Relaxed structures: Pnma MoO3(100) on P-43m Cu3VSe4(110)

6 cells of MoO3(100) on 2 of Cu3VSe4(110), with [001] along [1-10]; the film is strained by +0.5% and +0.3% in the plane and −0.2% along its normal. The learned potential PET-MAD placed the film on the substrate, for up to three pairs of terminations. DFT then relaxed up to 6 Å on each side of the interface, with the rest of the substrate held and the rest of the film rigid, and the same atoms of each slab alone.

The interface (36 Cu, 36 Mo, 108 O, 48 Se and 12 V atoms), relaxed in r2SCAN+rVV10:
240
Lattice="0 7.8438 0 -11.0929 0 0 0 0 60.48" pbc="T T F"
Se -6.983 0.018 7.691
Se -1.436 0.018 7.691
Cu -8.002 2.006 8.153
Cu -2.455 2.006 8.153
Se -9.63 5.954 9.549
Se -4.083 5.954 9.549
Cu -5.551 0.001 9.599
Cu -0.004 0.001 9.599
V -8.333 7.822 9.627
V -2.786 7.822 9.627
Se -9.715 1.976 9.675
Se -4.169 1.976 9.675
Se -6.966 7.818 11.535
Se -1.419 7.818 11.535
Cu -8.299 1.952 11.595
Cu -2.753 1.952 11.595
Se -6.965 3.928 11.629
Se -1.419 3.928 11.629
Cu -8.361 5.874 11.564
Cu -2.814 5.874 11.564
Se -9.678 2.002 13.546
Se -4.131 2.002 13.546
V -8.32 3.922 13.546
Cu -5.546 3.922 13.546
V -2.773 3.922 13.546
Cu 0 3.922 13.546
Se -9.678 5.842 13.546
Se -4.131 5.842 13.546
Se -6.962 0 15.547
Se -1.415 0 15.547
Cu -8.32 1.961 15.507
Cu -2.773 1.961 15.507
Se -6.962 3.922 15.466
Se -1.415 3.922 15.466
Cu -8.32 5.883 15.507
Cu -2.773 5.883 15.507
V -8.32 0 17.468
Cu -5.546 0 17.468
V -2.773 0 17.468
Cu 0 0 17.468
Se -9.678 1.92 17.468
Se -4.131 1.92 17.468
Se -9.678 5.923 17.468
Se -4.131 5.923 17.468
Se -6.962 0 19.388
Se -1.415 0 19.388
Cu -8.32 1.961 19.429
Cu -2.773 1.961 19.429
Cu -8.32 5.883 19.429
Cu -2.773 5.883 19.429
Se -6.962 3.922 19.469
Se -1.415 3.922 19.469
Se -9.678 2.002 21.39
Se -4.131 2.002 21.39
V -8.32 3.922 21.39
Cu -5.546 3.922 21.39
V -2.773 3.922 21.39
Cu 0 3.922 21.39
Se -9.678 5.842 21.39
Se -4.131 5.842 21.39
Se -6.962 3.922 23.31
Se -1.415 3.922 23.31
Se -6.962 0 23.391
Se -1.415 0 23.391
Cu -8.32 1.961 23.351
Cu -2.773 1.961 23.351
Cu -8.32 5.883 23.351
Cu -2.773 5.883 23.351
V -8.32 0 25.311
Cu -5.546 0 25.311
V -2.773 0 25.311
Cu 0 0 25.311
Se -9.678 1.92 25.311
Se -4.131 1.92 25.311
Se -9.678 5.923 25.311
Se -4.131 5.923 25.311
Se -6.975 0.008 27.228
Se -1.403 0.006 27.218
Cu -2.708 1.995 27.214
Se -6.995 3.915 27.204
Cu -2.708 5.865 27.236
Cu -8.364 1.953 27.285
Se -1.302 3.938 27.28
Cu -8.337 5.896 27.312
Cu -5.469 3.855 29.027
Se -4.011 1.995 29.18
V -8.235 3.869 29.215
V -2.719 3.889 29.161
Se -4.115 5.825 29.174
Se -9.603 2.032 29.302
Cu -11.025 3.953 29.284
Se -9.531 5.863 29.414
Se -6.787 3.662 30.975
Se -1.478 3.779 31.086
Cu -3.081 5.451 31.21
Cu -8.069 5.579 31.203
O -7.494 1.686 32.935
O -11.008 1.85 32.917
O -3.74 1.935 32.898
O -3.561 5.947 32.915
O -11.031 5.952 32.932
O -7.602 6.106 32.933
Mo -7.418 1.737 34.604
Mo -3.715 1.784 34.565
Mo 0 1.768 34.583
O -7.413 3.976 34.586
Mo -7.427 5.731 34.612
Mo -3.697 5.727 34.624
Mo -0.002 5.712 34.589
O -3.715 3.981 34.729
O -0.013 3.954 34.718
O -3.719 0.041 34.784
O -0.003 0.029 34.846
O -7.402 0.022 34.955
O -9.249 2.064 35.146
O -5.567 2.066 35.096
O -1.861 2.051 35.077
O -5.569 5.974 35.061
O -1.847 5.967 35.132
O -9.258 5.947 35.176
O -7.4 2.113 36.936
O -3.708 2.077 36.909
O -0.018 2.082 36.93
O -7.396 5.952 36.896
O -3.715 5.998 36.875
O -0.012 5.999 36.942
O -9.235 0.177 37.248
O -5.566 0.171 37.241
O -1.87 0.177 37.243
O -5.535 4.106 37.239
O -1.87 4.103 37.241
O -9.266 4.107 37.253
Mo -9.257 2.376 37.456
Mo -5.553 2.372 37.454
Mo -1.861 2.369 37.454
Mo -9.256 6.29 37.455
Mo -5.56 6.283 37.454
Mo -1.854 6.289 37.454
O -9.253 2.193 39.115
O -5.555 2.193 39.115
O -1.857 2.193 39.115
O -9.253 6.115 39.115
O -5.555 6.115 39.115
O -1.857 6.115 39.115
O -7.417 0.22 39.709
O -3.72 0.22 39.709
O -0.022 0.22 39.709
O -7.417 4.142 39.709
O -3.72 4.142 39.709
O -0.022 4.142 39.709
Mo -7.415 0.392 41.373
Mo -3.717 0.392 41.373
Mo -0.02 0.392 41.373
Mo -7.415 4.314 41.373
Mo -3.717 4.314 41.373
Mo -0.02 4.314 41.373
O -7.414 2.123 41.587
O -3.717 2.123 41.587
O -0.019 2.123 41.587
O -7.414 6.045 41.587
O -3.717 6.045 41.587
O -0.019 6.045 41.587
O -9.264 0.09 41.9
O -5.566 0.09 41.9
O -1.869 0.09 41.9
O -9.264 4.012 41.9
O -5.566 4.012 41.9
O -1.869 4.012 41.9
O -7.413 0.084 43.711
O -3.715 0.084 43.711
O -0.017 0.084 43.711
O -7.413 4.006 43.711
O -3.715 4.006 43.711
O -0.017 4.006 43.711
O -9.262 1.973 44.025
O -5.565 1.973 44.025
O -1.867 1.973 44.025
O -9.262 5.895 44.025
O -5.565 5.895 44.025
O -1.867 5.895 44.025
Mo -9.262 3.704 44.238
Mo -5.564 3.704 44.238
Mo -1.866 3.704 44.238
Mo -9.262 7.626 44.238
Mo -5.564 7.626 44.238
Mo -1.866 7.626 44.238
O -9.261 3.876 45.902
O -5.563 3.876 45.902
O -1.865 3.876 45.902
O -9.261 7.798 45.902
O -5.563 7.798 45.902
O -1.865 7.798 45.902
O -7.402 1.928 46.507
O -3.704 1.928 46.507
O -0.007 1.928 46.507
O -7.402 5.85 46.507
O -3.704 5.85 46.507
O -0.007 5.85 46.507
Mo -7.404 1.758 48.171
Mo -3.706 1.758 48.171
Mo -0.009 1.758 48.171
Mo -7.404 5.68 48.171
Mo -3.706 5.68 48.171
Mo -0.009 5.68 48.171
O -7.408 0.03 48.389
O -3.711 0.03 48.389
O -0.013 0.03 48.389
O -7.408 3.952 48.389
O -3.711 3.952 48.389
O -0.013 3.952 48.389
O -9.256 2.058 48.693
O -5.558 2.058 48.693
O -1.861 2.058 48.693
O -9.256 5.98 48.693
O -5.558 5.98 48.693
O -1.861 5.98 48.693
O -7.407 2.051 50.52
O -3.709 2.051 50.52
O -0.012 2.051 50.52
O -7.407 5.973 50.52
O -3.709 5.973 50.52
O -0.012 5.973 50.52
O -9.256 0.165 50.848
O -5.558 0.165 50.848
O -1.86 0.165 50.848
O -9.256 4.087 50.848
O -5.558 4.087 50.848
O -1.86 4.087 50.848
Mo -9.254 2.355 51.055
Mo -5.557 2.355 51.055
Mo -1.859 2.355 51.055
Mo -9.254 6.277 51.055
Mo -5.557 6.277 51.055
Mo -1.859 6.277 51.055
O -9.255 2.173 52.711
O -5.557 2.173 52.711
O -1.859 2.173 52.711
O -9.255 6.095 52.711
O -5.557 6.095 52.711
O -1.859 6.095 52.711

The strained slab of Pnma MoO3(100) alone (36 Mo and 108 O atoms), relaxed in r2SCAN+rVV10:
144
Lattice="0 7.8438 0 -11.0929 0 0 0 0 33.6" pbc="T T F"
O -11.071 1.941 6.969
O -7.374 1.944 6.97
O -3.676 1.944 6.97
O -11.073 5.866 6.97
O -7.376 5.864 6.969
O -3.678 5.864 6.969
Mo -11.071 1.766 8.626
Mo -7.374 1.766 8.626
Mo -3.676 1.766 8.626
Mo -11.073 5.688 8.626
Mo -7.376 5.688 8.626
Mo -3.678 5.688 8.626
O -11.07 0.032 8.834
O -7.373 0.032 8.837
O -3.676 0.032 8.836
O -11.074 3.954 8.837
O -7.375 3.954 8.835
O -3.677 3.954 8.835
O -9.222 2.067 9.154
O -5.524 2.067 9.154
O -1.826 2.068 9.153
O -9.224 5.99 9.153
O -5.527 5.99 9.153
O -1.829 5.989 9.154
O -11.072 2.082 10.973
O -7.374 2.082 10.973
O -3.677 2.082 10.973
O -11.071 6.004 10.973
O -7.373 6.004 10.973
O -3.676 6.004 10.973
O -9.223 0.192 11.283
O -5.526 0.192 11.284
O -1.828 0.192 11.284
O -9.224 4.114 11.284
O -5.526 4.114 11.284
O -1.828 4.114 11.284
Mo -9.222 2.386 11.496
Mo -5.525 2.386 11.496
Mo -1.827 2.386 11.496
Mo -9.222 6.308 11.496
Mo -5.524 6.308 11.496
Mo -1.826 6.308 11.496
O -9.221 2.209 13.158
O -5.523 2.209 13.158
O -1.825 2.209 13.158
O -9.221 6.131 13.158
O -5.523 6.131 13.158
O -1.825 6.131 13.158
O -11.083 0.236 13.752
O -7.385 0.236 13.752
O -3.688 0.236 13.752
O -11.083 4.158 13.752
O -7.385 4.158 13.752
O -3.688 4.158 13.752
Mo -11.08 0.408 15.416
Mo -7.383 0.408 15.416
Mo -3.685 0.408 15.416
Mo -11.08 4.33 15.416
Mo -7.383 4.33 15.416
Mo -3.685 4.33 15.416
O -11.08 2.139 15.629
O -7.382 2.139 15.629
O -3.684 2.139 15.629
O -11.08 6.061 15.629
O -7.382 6.061 15.629
O -3.684 6.061 15.629
O -9.232 0.106 15.942
O -5.534 0.106 15.942
O -1.836 0.106 15.942
O -9.232 4.028 15.942
O -5.534 4.028 15.942
O -1.836 4.028 15.942
O -11.078 0.1 17.754
O -7.38 0.1 17.754
O -3.683 0.1 17.754
O -11.078 4.022 17.754
O -7.38 4.022 17.754
O -3.683 4.022 17.754
O -9.23 1.989 18.067
O -5.532 1.989 18.067
O -1.835 1.989 18.067
O -9.23 5.911 18.067
O -5.532 5.911 18.067
O -1.835 5.911 18.067
Mo -9.229 3.72 18.28
Mo -5.532 3.72 18.28
Mo -1.834 3.72 18.28
Mo -9.229 7.642 18.28
Mo -5.532 7.642 18.28
Mo -1.834 7.642 18.28
O -9.228 3.892 19.944
O -5.531 3.892 19.944
O -1.833 3.892 19.944
O -9.228 7.814 19.944
O -5.531 7.814 19.944
O -1.833 7.814 19.944
O -11.067 1.944 20.55
O -7.37 1.944 20.55
O -3.672 1.944 20.55
O -11.067 5.865 20.55
O -7.37 5.865 20.55
O -3.672 5.865 20.55
Mo -11.069 1.774 22.213
Mo -7.372 1.774 22.213
Mo -3.674 1.774 22.213
Mo -11.069 5.696 22.213
Mo -7.372 5.696 22.213
Mo -3.674 5.696 22.213
O -11.074 0.046 22.431
O -7.376 0.046 22.431
O -3.678 0.046 22.431
O -11.074 3.968 22.431
O -7.376 3.968 22.431
O -3.678 3.968 22.431
O -9.224 2.074 22.735
O -5.526 2.074 22.735
O -1.829 2.074 22.735
O -9.224 5.995 22.735
O -5.526 5.995 22.735
O -1.829 5.995 22.735
O -11.072 2.067 24.563
O -7.375 2.067 24.563
O -3.677 2.067 24.563
O -11.072 5.989 24.563
O -7.375 5.989 24.563
O -3.677 5.989 24.563
O -9.223 0.181 24.891
O -5.526 0.181 24.891
O -1.828 0.181 24.891
O -9.223 4.103 24.891
O -5.526 4.103 24.891
O -1.828 4.103 24.891
Mo -9.222 2.371 25.098
Mo -5.524 2.371 25.098
Mo -1.827 2.371 25.098
Mo -9.222 6.293 25.098
Mo -5.524 6.293 25.098
Mo -1.827 6.293 25.098
O -9.222 2.189 26.753
O -5.525 2.189 26.753
O -1.827 2.189 26.753
O -9.222 6.111 26.753
O -5.525 6.111 26.753
O -1.827 6.111 26.753
